Relaxed structures: CoHfF6

One point defect at a time was put into CoHfF6: Co vacancy; Hf vacancy; Co interstitial. The perfect cell has 32 atoms. Its lattice was held, and the atoms relaxed.

A neutral Co vacancy in CoHfF6 (Fm-3m), 32-atom cell, spin-polarized, relaxed in r2SCAN:
{"group": "Pm-3m", "cell": {"a": 8.028}, "sites": [["Co", "3c", 0, 0.5, 0.5], ["F", "6e", 0, 0, 0.2625], ["F", "6f", 0.2505, 0.5, 0.5], ["F", "12h", 0, 0.2596, 0.5], ["Hf", "1b", 0.5, 0.5, 0.5], ["Hf", "3d", 0, 0, 0.5]]}

A neutral Co vacancy in CoHfF6 (Fm-3m), 32-atom cell, spin-polarized, relaxed in PBEsol:
{"group": "Pm-3m", "cell": {"a": 8.011}, "sites": [["Co", "3c", 0, 0.5, 0.5], ["F", "6e", 0, 0, 0.2618], ["F", "6f", 0.2504, 0.5, 0.5], ["F", "12h", 0, 0.2592, 0.5], ["Hf", "1b", 0.5, 0.5, 0.5], ["Hf", "3d", 0, 0, 0.5]]}

A neutral Hf vacancy in CoHfF6 (Fm-3m), 32-atom cell, spin-polarized, relaxed in r2SCAN:
{"group": "Pm-3m", "cell": {"a": 8.028}, "sites": [["Co", "1a", 0, 0, 0], ["Co", "3c", 0, 0.5, 0.5], ["F", "6e", 0, 0, 0.2464], ["F", "6f", 0.2149, 0.5, 0.5], ["F", "12h", 0, 0.247, 0.5], ["Hf", "3d", 0, 0, 0.5]]}

A neutral Hf vacancy in CoHfF6 (Fm-3m), 32-atom cell, spin-polarized, relaxed in PBEsol:
{"group": "Pm-3m", "cell": {"a": 8.011}, "sites": [["Co", "1a", 0, 0, 0], ["Co", "3c", 0, 0.5, 0.5], ["F", "6e", 0, 0, 0.2473], ["F", "6f", 0.2154, 0.5, 0.5], ["F", "12h", 0, 0.2475, 0.5], ["Hf", "3d", 0, 0, 0.5]]}

A neutral Co interstitial in CoHfF6 (Fm-3m), 32-atom cell, spin-polarized, relaxed in r2SCAN:
{"group": "P-43m", "cell": {"a": 8.028}, "sites": [["Co", "1b", 0.5, 0.5, 0.5], ["Co", "4e", 0.2507, 0.2507, 0.7493], ["F", "12i", 0.0022, 0.2546, 0.2546], ["F", "12i", 0.2657, 0.2657, 0.4969], ["Hf", "4e", 0.2476, 0.2476, 0.2476]]}

A neutral Co interstitial in CoHfF6 (Fm-3m), 32-atom cell, spin-polarized, relaxed in PBEsol:
{"group": "P-43m", "cell": {"a": 8.011}, "sites": [["Co", "1b", 0.5, 0.5, 0.5], ["Co", "4e", 0.2516, 0.2516, 0.7484], ["F", "12i", 0.0007, 0.2533, 0.2533], ["F", "12i", 0.2624, 0.2624, 0.4969], ["Hf", "4e", 0.2469, 0.2469, 0.2469]]}
